Relaxed surfaces of Cu2ZrTe3 (C2/m)

Miller indices refer to the conventional cell with roughly a = 20.3 Å, b = 4.1 Å, c = 7.2 Å, beta = 96.5°. A slab's termination, or an adsorbate's site, needn't be the most stable one. Unless it was free, the lattice is the bulk crystal's, which may come from another functional.

A (20-1) slab (8 Cu, 12 Te and 4 Zr atoms), relaxed in r2SCAN+rVV10:
24
Lattice="4.0622 0 0 2.0311 11.5848 0 0 0 25.648" pbc="T T F"
Te 2.031 7.293 7.489
Te 2.031 3.224 7.865
Zr 4.062 5.4 8.249
Te 4.062 10.667 8.387
Cu 2.031 9.298 9.287
Cu 2.031 1.373 9.665
Cu 4.062 3.039 9.695
Cu 2.031 6.702 10.018
Te 4.062 5.361 10.954
Zr 4.062 10.523 11.142
Te 4.062 1.177 11.441
Te 2.031 8.626 11.797
Te 2.031 3.723 13.851
Te 4.062 11.172 14.207
Zr 4.062 1.826 14.506
Te 4.062 6.988 14.694
Cu 2.031 5.647 15.63
Cu 4.062 9.31 15.953
Cu 2.031 10.975 15.983
Cu 2.031 3.05 16.361
Te 4.062 1.681 17.261
Zr 4.062 6.949 17.399
Te 2.031 9.124 17.783
Te 2.031 5.055 18.159

A (100) slab (8 Cu, 12 Te and 4 Zr atoms), relaxed in r2SCAN+rVV10:
24
Lattice="4.0622 0 0 0 7.2874 0 0 0 33.1702" pbc="T T F"
Cu 0 1.023 7.868
Te 0 5.788 8.028
Te 2.031 2.454 8.219
Zr 2.031 7.148 9.451
Cu 2.031 2.42 10.828
Te 0 0.836 11.547
Te 2.031 4.907 11.559
Cu 0 3.313 12.271
Zr 0 5.826 13.642
Te 0 3.356 14.879
Te 2.031 0.029 14.998
Cu 2.031 4.808 15.603
Cu 2.031 6.66 17.567
Te 2.031 4.151 18.172
Te 0 0.824 18.291
Zr 0 5.642 19.528
Cu 0 0.868 20.9
Te 0 3.345 21.623
Te 2.031 6.562 21.611
Cu 2.031 1.761 22.342
Zr 2.031 4.32 23.719
Te 2.031 1.727 24.951
Te 0 5.68 25.143
Cu 0 3.158 25.302

A (511) slab (16 Cu, 24 Te and 8 Zr atoms), relaxed in r2SCAN+rVV10:
48
Lattice="8.3431 0 0 3.5879 13.9284 0 0 0 25.2322" pbc="T T F"
Te 6.691 10.7 8.041
Te 10.982 10.931 8.018
Te 7.037 0.912 8.483
Zr 8.809 12.553 8.55
Te 3.142 0.723 8.655
Cu 8.917 9.725 8.804
Te 2.939 4.863 8.898
Zr 5.105 3.001 9.349
Te 7.186 4.823 9.38
Cu 2.041 2.714 9.747
Cu 11.099 12.566 10.039
Cu 0.721 0.642 10.054
Cu 4.92 5.745 10.096
Te 4.576 8.228 10.68
Zr 6.854 9.912 10.744
Te 9.072 8.163 10.771
Cu 6.833 6.956 10.977
Te 4.889 12.246 11.404
Te 8.7 12.379 11.373
Cu 3.254 3.887 11.539
Zr 3.026 0.726 11.759
Te 0.856 2.509 11.975
Te 5.342 2.401 12.08
Cu 9.074 10.036 12.564
Cu 10.896 12.13 12.668
Te 2.697 5.837 13.153
Te 7.184 5.729 13.258
Zr 5.013 7.512 13.474
Cu 4.785 4.351 13.694
Te 6.738 9.921 13.828
Te 2.928 9.788 13.859
Cu 1.206 1.282 14.255
Te 7.31 0.075 14.461
Zr 4.773 12.254 14.488
Te 3.464 0.01 14.552
Cu 3.12 2.494 15.136
Cu 7.319 7.596 15.178
Cu 8.871 9.601 15.193
Cu 5.999 5.525 15.485
Te 9.197 3.415 15.852
Zr 2.934 5.237 15.883
Te 5.1 3.375 16.334
Cu 11.053 12.442 16.428
Te 4.897 7.516 16.577
Te 9.345 7.327 16.75
Zr 2.818 9.613 16.682
Te 8.988 11.236 17.214
Te 4.936 11.467 17.191

A (40-1) slab (12 Cu, 18 Te and 6 Zr atoms), relaxed in r2SCAN+rVV10:
36
Lattice="4.0622 0 0 2.0311 16.4587 0 0 0 28.5925" pbc="T T F"
Te 2.031 8.818 7.454
Cu 4.062 7.444 8.021
Te 2.031 12.761 8.606
Cu 2.031 10.35 9.573
Te 4.062 5.515 9.671
Te 4.062 0.205 9.813
Zr 4.062 14.619 9.787
Zr 2.031 7.461 9.981
Cu 4.062 11.878 10.213
Te 4.062 9.475 11.093
Te 2.031 2.932 11.942
Cu 2.031 15.138 11.92
Cu 4.062 1.333 12.254
Te 4.062 13.541 12.268
Te 2.031 6.948 13.042
Cu 2.031 4.556 13.987
Zr 4.062 8.935 14.151
Te 2.031 10.936 14.279
Te 2.031 16.215 14.313
Zr 2.031 1.758 14.441
Cu 4.062 6.137 14.605
Te 4.062 3.745 15.551
Cu 2.031 9.36 16.338
Te 4.062 13.611 16.325
Te 4.062 7.761 16.65
Cu 2.031 12.014 16.672
Te 2.031 1.218 17.499
Cu 4.062 15.274 18.38
Zr 4.062 3.232 18.612
Te 2.031 10.488 18.78
Zr 4.062 12.533 18.805
Te 2.031 5.178 18.921
Cu 4.062 0.344 19.019
Te 2.031 14.391 19.986
Cu 2.031 3.25 20.572
Te 4.062 1.875 21.138

A (021) slab (24 Cu, 36 Te and 12 Zr atoms), relaxed in r2SCAN+rVV10:
72
Lattice="11.7615 0 0 3.9544 12.9605 0 0 0 26.433" pbc="T T F"
Te 8.986 0.937 7.461
Te 2.706 5.041 7.673
Te 8.245 8.806 7.784
Te 6.834 4.735 8.436
Cu 6.331 7.252 8.365
Te 6.107 12.856 8.435
Te 12.235 8.757 8.498
Zr 12.563 11.575 8.828
Zr 2.196 2.605 8.908
Cu 8.55 6.558 8.97
Cu 2.264 7.074 9.273
Cu 7.425 1.231 9.465
Te 4.458 8.447 9.457
Cu 4.197 0.605 9.696
Zr 4.63 5.667 9.885
Cu 9.826 1.084 10.044
Te 10.068 11.933 10.002
Te 11.525 3.053 10.122
Zr 9.674 8.894 10.138
Cu 0.654 0.631 10.536
Te 14.472 11.702 10.834
Te 4.08 2.849 10.938
Cu 12.115 7.609 10.908
Te 9.895 6.242 11.021
Cu 5.873 1.139 11.587
Te 8.127 2.451 11.654
Te 2.09 5.856 11.723
Te 7.394 9.894 11.734
Cu 5.469 8.062 11.839
Zr 12.179 12.668 12.342
Te 6.218 5.649 12.388
Cu 8.071 7.506 12.359
Zr 1.381 2.932 12.545
Te 11.528 9.654 12.589
Te 1.566 0.194 12.944
Cu 3.789 1.471 13.238
Cu 13.375 7.986 13.195
Te 3.837 9.264 13.489
Te 9.59 12.764 13.844
Zr 4.022 6.525 13.888
Te 10.946 3.808 14.045
Cu 9.094 1.951 14.074
Zr 8.939 9.75 14.091
Cu 11.695 1.395 14.594
Te 3.313 3.601 14.71
Te 13.725 12.524 14.699
Te 9.038 7.006 14.779
Cu 11.291 8.319 14.846
Te 7.269 3.215 15.412
Cu 5.049 1.848 15.525
Te 13.084 6.609 15.495
Te 6.647 10.716 15.599
Cu 4.749 8.827 15.897
Zr 7.49 0.564 16.295
Te 5.64 6.405 16.311
Cu 7.338 8.373 16.389
Te 11.051 10.485 16.431
Zr 12.534 3.79 16.548
Cu 12.968 8.852 16.737
Te 0.945 1.01 16.976
Cu 9.739 8.227 16.968
Cu 3.139 2.383 17.16
Cu 8.615 2.9 17.463
Zr 3.207 6.853 17.525
Zr 8.556 10.843 17.605
Te 4.93 0.701 17.935
Te 10.33 4.722 17.997
Te 3.251 9.562 17.998
Cu 10.833 2.205 18.068
Te 8.92 0.652 18.649
Te 2.697 4.417 18.76
Te 8.178 8.521 18.972

A (60-1) slab (16 Cu, 24 Te and 8 Zr atoms), relaxed in r2SCAN+rVV10:
48
Lattice="4.0622 0 0 2.0311 22.6667 0 0 0 30.2503" pbc="T T F"
Te 4.062 13.043 7.475
Cu 2.031 11.589 7.76
Te 2.031 9.366 8.981
Te 4.062 16.67 9.394
Zr 4.062 11.206 9.68
Cu 4.062 14.115 9.859
Te 4.062 6.381 10.696
Cu 2.031 15.481 10.794
Zr 2.031 18.253 10.923
Cu 2.031 4.937 11.022
Te 2.031 12.951 11.174
Te 4.062 20.251 11.355
Te 2.031 2.748 12.295
Te 4.062 10.064 12.573
Zr 4.062 4.605 12.955
Cu 4.062 7.514 13.043
Te 2.031 16.701 13.138
Cu 4.062 18.336 13.116
Cu 2.031 8.955 13.938
Cu 4.062 20.867 13.973
Te 2.031 22.496 13.985
Zr 2.031 11.794 14.05
Te 2.031 6.419 14.394
Te 4.062 13.733 14.575
Te 4.062 18.914 15.676
Te 4.062 3.562 15.856
Zr 2.031 20.853 16.2
Cu 4.062 1.025 16.313
Te 2.031 10.151 16.265
Cu 4.062 11.779 16.278
Cu 4.062 14.311 17.134
Te 2.031 15.945 17.112
Cu 2.031 2.466 17.207
Zr 2.031 5.375 17.295
Te 4.062 22.583 17.677
Te 4.062 7.232 17.955
Te 4.062 12.396 18.895
Te 2.031 19.696 19.076
Cu 4.062 5.043 19.229
Zr 2.031 14.394 19.327
Cu 2.031 17.166 19.457
Te 2.031 3.599 19.554
Cu 4.062 18.531 20.391
Zr 4.062 21.441 20.571
Te 4.062 15.977 20.856
Te 4.062 0.614 21.27
Cu 2.031 21.058 22.491
Te 4.062 19.603 22.775

A (71-2) slab (20 Cu, 30 Te and 10 Zr atoms), relaxed in r2SCAN+rVV10:
60
Lattice="10.9138 0 0 -0.7071 13.0704 0 0 0 27.1941" pbc="T T F"
Te 4.002 4.252 7.479
Te 4.935 0.208 8.052
Te 2.355 9.349 8.629
Zr 3.235 6.551 8.803
Cu 4.22 2.252 9.452
Cu 3.836 11.254 9.587
Cu 5.049 4.57 9.708
Te 0.748 5.675 9.702
Cu 4.624 8.969 9.865
Te 6.598 10.582 10.018
Te 1.757 1.883 10.164
Zr 6.206 0.152 10.454
Zr 0.31 8.342 10.705
Te 10.308 11.171 10.701
Te 4.93 6.724 10.969
Cu 1.936 10.505 11.199
Te 5.974 2.872 11.349
Cu 2.408 6.332 11.593
Te 8.7 7.402 11.629
Cu 1.24 3.937 11.669
Cu 0.959 12.929 11.781
Te 3.503 12.232 12.204
Te 9.692 3.577 12.308
Zr 3.379 2.075 12.387
Zr 8.162 10.054 12.6
Te 1.875 8.492 12.906
Te 7.324 12.975 12.94
Cu 9.878 12.199 13.167
Te 2.901 4.639 13.516
Cu 9.175 5.718 13.644
Cu 10.289 8.123 13.55
Te 5.649 9.202 13.678
Cu 9.586 1.642 14.027
Te 1.226 0.867 14.254
Te 6.675 5.349 14.288
Zr 0.388 3.787 14.594
Zr 5.171 11.767 14.807
Te 9.772 10.264 14.886
Te 5.047 1.609 14.99
Cu 7.591 0.912 15.413
Cu 7.31 9.905 15.525
Te -0.15 6.439 15.565
Cu 6.142 7.509 15.601
Te 2.576 10.969 15.845
Cu 6.614 3.337 15.995
Te 3.62 7.117 16.225
Te 9.156 2.671 16.493
Zr 8.24 5.499 16.489
Zr 3.051 0.619 16.74
Te 6.793 11.958 17.03
Te 1.952 3.259 17.176
Cu 3.926 4.873 17.329
Te 7.802 8.166 17.492
Cu 3.501 9.271 17.486
Cu 4.714 2.587 17.607
Cu 4.33 11.589 17.742
Zr 5.315 7.29 18.391
Te 6.195 4.493 18.565
Te 4.322 0.563 19.142
Te 4.548 9.589 19.715

A (10-1) slab (12 Cu, 18 Te and 6 Zr atoms), relaxed in r2SCAN+rVV10:
36
Lattice="4.0622 0 0 0 20.5619 0 0 0 26.1093" pbc="T T F"
Te 0 11.664 7.449
Te 2.031 8.17 7.648
Cu 0 14.109 8.202
Cu 2.031 10.654 8.731
Zr 0 6.605 8.962
Te 2.031 4.423 9.298
Te 2.031 14.693 9.629
Cu 2.031 8.395 10.23
Zr 0 12.381 10.167
Te 2.031 0.705 11.107
Cu 0 4.824 11.086
Te 0 17.876 11.151
Te 2.031 10.77 11.327
Te 0 7.423 11.542
Cu 2.031 3.262 11.618
Zr 2.031 16.223 12.317
Cu 0 20.243 12.375
Te 0 13.993 12.776
Te 0 3.606 13.334
Cu 0 17.917 13.734
Zr 2.031 1.376 13.793
Cu 2.031 14.337 14.492
Te 0 10.176 14.568
Te 2.031 6.828 14.782
Cu 0 12.774 15.023
Te 2.031 16.894 15.002
Te 0 20.284 14.958
Zr 0 5.218 15.943
Cu 2.031 9.203 15.88
Te 2.031 2.906 16.481
Te 2.031 13.176 16.811
Zr 0 10.994 17.147
Cu 2.031 6.945 17.379
Cu 0 3.489 17.907
Te 2.031 9.429 18.461
Te 0 5.935 18.66

A (001) slab (8 Cu, 12 Te and 4 Zr atoms), relaxed in r2SCAN+rVV10:
24
Lattice="4.0622 0 0 2.0311 10.1853 0 0 0 28.3135" pbc="T T F"
Cu 2.031 5.006 7.812
Te 2.031 2.464 7.926
Te 4.062 6.018 8.948
Te 2.031 9.493 9.208
Cu 4.062 1.96 9.474
Zr 2.031 4.035 10.261
Zr 4.062 8.362 10.889
Cu 4.062 0.26 11.604
Te 4.062 2.89 11.888
Te 2.031 6.453 12.154
Te 4.062 9.963 13.15
Cu 4.062 7.399 13.598
Cu 2.031 6.12 14.715
Te 2.031 3.556 15.163
Te 4.062 7.066 16.159
Te 4.062 0.444 16.426
Cu 4.062 3.074 16.71
Zr 2.031 5.157 17.424
Zr 4.062 9.484 18.052
Cu 4.062 1.374 18.84
Te 4.062 4.027 19.106
Te 2.031 7.501 19.366
Te 2.031 0.87 20.387
Cu 4.062 8.513 20.501

A (51-1) slab (16 Cu, 24 Te and 8 Zr atoms), relaxed in r2SCAN+rVV10:
48
Lattice="8.3431 0 0 2.0418 12.9293 0 0 0 26.4802" pbc="T T F"
Te 5.323 3.212 7.417
Te 7.521 12.018 7.768
Zr 5.361 5.573 8.848
Te 5.085 8.495 8.76
Te 9.656 8.806 9.13
Cu 5.59 1.158 9.299
Cu 6.918 3.245 9.321
Cu 7.116 10.021 9.33
Cu 7.418 7.612 9.476
Zr 9.257 11.598 9.822
Te 3.018 5.154 10.312
Te 3.36 1.278 10.599
Te 7.507 5.334 10.555
Te 7.82 1.33 10.724
Zr 3.253 7.853 11.266
Cu 5.524 9.519 11.255
Cu 5.153 5.477 11.745
Te 3.207 10.855 11.704
Te 7.545 10.952 11.991
Cu 3.621 3.331 12.155
Cu 5.257 12.265 12.303
Zr 5.458 1.052 12.379
Te 9.348 7.493 12.963
Te 5.409 7.659 13.054
Te 1.388 3.474 13.426
Te 5.792 3.64 13.517
Zr 9.682 10.082 14.101
Cu 3.582 11.798 14.177
Cu 3.176 7.802 14.325
Te 7.595 0.182 14.489
Cu 1.644 5.657 14.735
Te 3.59 0.279 14.777
Cu 1.273 1.615 15.225
Zr 3.544 3.281 15.214
Te 7.32 9.804 15.756
Te 7.633 5.8 15.925
Te 3.437 9.856 15.881
Te 3.779 5.98 16.168
Zr 7.925 12.465 16.658
Cu 7.722 3.522 17.004
Cu 8.024 1.113 17.15
Cu 8.222 7.889 17.16
Cu 9.55 9.975 17.181
Te 5.485 2.327 17.35
Zr 1.436 5.561 17.632
Te 1.712 2.638 17.72
Te 9.661 12.045 18.712
Te 1.474 7.922 19.064

A (80-1) slab (20 Cu, 30 Te and 10 Zr atoms), relaxed in r2SCAN+rVV10:
60
Lattice="4.0622 0 0 2.0311 29.3749 0 0 0 31.2754" pbc="T T F"
Te 4.062 21.565 7.666
Cu 2.031 20.085 7.78
Te 2.031 17.741 8.75
Zr 4.062 19.493 9.649
Te 4.062 24.954 9.975
Te 4.062 14.59 10.127
Cu 4.062 22.364 10.154
Cu 2.031 13.119 10.286
Cu 2.031 23.615 11.233
Te 2.031 10.803 11.308
Te 2.031 21.058 11.33
Zr 2.031 26.353 11.674
Zr 4.062 12.572 12.173
Te 4.062 28.289 12.33
Te 4.062 18.035 12.399
Cu 4.062 15.451 12.586
Te 4.062 7.722 12.669
Cu 2.031 6.251 12.828
Cu 2.031 16.781 13.631
Te 2.031 24.562 13.701
Te 2.031 14.208 13.804
Te 2.031 3.935 13.852
Cu 4.062 26.188 13.863
Zr 2.031 19.588 14.061
Zr 4.062 5.71 14.714
Te 4.062 21.454 14.801
Te 4.062 11.19 14.936
Cu 4.062 28.602 15.002
Cu 4.062 8.6 15.127
Te 4.062 0.843 15.198
Cu 2.031 9.948 16.148
Te 2.031 17.705 16.077
Te 2.031 7.358 16.339
Cu 4.062 19.321 16.273
Te 4.062 26.469 16.474
Zr 2.031 12.838 16.561
Zr 2.031 28.335 17.215
Te 4.062 14.614 17.423
Cu 4.062 21.735 17.412
Te 4.062 4.34 17.471
Cu 4.062 1.768 17.644
Te 2.031 23.361 17.575
Cu 4.062 12.298 18.447
Te 2.031 10.826 18.607
Cu 2.031 3.097 18.69
Te 2.031 0.513 18.876
Te 4.062 19.634 18.946
Zr 2.031 5.976 19.102
Zr 2.031 21.57 19.601
Te 2.031 26.865 19.945
Te 4.062 7.745 19.968
Cu 2.031 24.309 20.042
Cu 4.062 5.429 20.99
Te 2.031 3.958 21.149
Cu 4.062 25.559 21.122
Te 4.062 22.969 21.3
Zr 4.062 28.431 21.627
Te 4.062 0.807 22.525
Cu 2.031 27.838 23.496
Te 4.062 26.358 23.61

A (11-3) slab (20 Cu, 30 Te and 10 Zr atoms), relaxed in r2SCAN+rVV10 with the first 24 atoms held:
60
Lattice="10.3859 0 0 3.4731 13.7679 0 0 0 25.9499" pbc="T T F"
Te 2.277 3.594 11.668
Te 7.928 11.943 11.748
Cu 3.989 12.883 11.718
Cu 7.466 7.153 11.811
Zr 2.966 0.833 11.946
Zr 7.623 2.188 11.92
Te 9.989 6.493 11.923
Te 4.074 10.296 11.942
Cu 10.073 3.906 12.148
Te 6.135 4.846 12.118
Cu 6.597 9.636 12.055
Te 11.785 13.195 12.198
Te 5.249 1.571 13.832
Cu 1.311 2.511 13.802
Te 3.071 6.99 13.752
Cu 8.26 10.548 13.895
Zr 3.76 4.228 14.03
Zr 8.418 5.584 14.004
Te 10.783 9.888 14.007
Te 4.868 13.691 14.026
Cu 7.391 13.031 14.139
Cu 10.868 7.301 14.232
Te 6.929 8.241 14.202
Te 9.107 2.822 14.282
Te 4.256 10.464 7.443
Te 6.229 5.3 7.621
Te 11.771 13.622 7.755
Zr 4.972 7.73 8.079
Cu 12.403 11.309 8.428
Te 1.531 0.152 9.574
Cu 6.613 3.729 9.645
Te 7.191 8.59 9.697
Cu 3.107 9.481 9.667
Te 9.175 3.137 9.845
Te 3.177 6.914 9.877
Te 10.872 9.917 9.887
Zr 5.609 11.121 9.899
Zr 10.345 12.647 9.881
Cu 9.317 0.537 10.056
Te 5.341 1.438 10.088
Cu 5.734 6.168 10.055
Cu 5.639 0.19 15.91
Cu 2.047 6.056 15.973
Zr 4.555 7.597 16.048
Zr 9.224 9.044 16.035
Te 1.934 3.325 16.13
Te 6.308 5.18 16.145
Cu 4.21 2.197 16.174
Te 3.927 10.262 16.19
Te 11.651 13.296 16.181
Cu 11.704 10.716 16.29
Te 7.652 11.588 16.262
Te 9.863 6.287 16.418
Cu 3.953 4.66 16.865
Cu 2.249 8.669 17.299
Cu 6.007 3.142 17.507
Zr 9.841 12.346 17.882
Te 3.227 6.606 18.363
Te 5.037 1.083 18.459
Te 10.577 9.664 18.527

A (10 0 -1) slab (24 Cu, 36 Te and 12 Zr atoms), relaxed in r2SCAN+rVV10:
72
Lattice="4.0622 0 0 2.0311 36.307 0 0 0 31.8149" pbc="T T F"
Cu 2.031 28.198 7.796
Te 4.062 29.682 7.785
Te 2.031 25.792 8.599
Zr 4.062 27.476 9.618
Cu 2.031 21.076 9.814
Te 4.062 22.553 9.756
Cu 4.062 30.304 10.322
Te 4.062 32.9 10.325
Te 2.031 18.694 10.673
Te 2.031 28.92 11.404
Cu 2.031 31.476 11.485
Zr 4.062 20.399 11.659
Te 4.062 15.533 11.818
Cu 2.031 14.056 11.873
Zr 2.031 34.176 12.119
Cu 4.062 23.24 12.269
Te 4.062 25.83 12.26
Te 2.031 11.675 12.73
Te 4.062 36.06 12.912
Te 2.031 21.917 13.399
Cu 2.031 24.495 13.4
Zr 4.062 13.382 13.718
Cu 2.031 7.021 13.917
Te 4.062 8.499 13.859
Zr 2.031 27.263 14.027
Te 2.031 32.245 14.013
Cu 4.062 16.233 14.331
Te 4.062 18.828 14.32
Cu 4.062 33.855 14.291
Te 2.031 4.639 14.776
Te 4.062 29.071 14.899
Cu 2.031 17.506 15.443
Te 2.031 14.909 15.451
Cu 4.062 36.176 15.6
Zr 4.062 6.35 15.76
Te 4.062 1.466 15.91
Te 2.031 25.242 15.905
Zr 2.031 20.359 16.055
Cu 4.062 26.839 16.215
Cu 4.062 9.203 16.372
Te 4.062 11.8 16.364
Te 4.062 33.944 16.916
Te 4.062 22.07 17.039
Te 2.031 7.88 17.495
Cu 2.031 10.475 17.484
Cu 4.062 29.161 17.524
Te 2.031 30.77 17.802
Zr 2.031 35.752 17.788
Cu 4.062 19.687 17.898
Te 2.031 18.209 17.956
Zr 2.031 13.326 18.097
Cu 4.062 2.214 18.415
Te 4.062 4.792 18.416
Te 4.062 26.956 18.903
Te 4.062 15.034 19.085
Cu 2.031 3.468 19.546
Te 2.031 0.878 19.555
Zr 2.031 28.839 19.696
Cu 4.062 12.653 19.942
Te 2.031 11.175 19.997
Zr 2.031 6.31 20.156
Cu 2.031 31.539 20.33
Te 2.031 34.096 20.411
Te 4.062 8.014 21.142
Te 4.062 30.115 21.49
Cu 4.062 32.711 21.493
Cu 4.062 5.633 22.001
Te 2.031 4.155 22.059
Zr 4.062 35.539 22.197
Te 4.062 0.917 23.215
Te 4.062 33.333 24.03
Cu 2.031 34.817 24.019
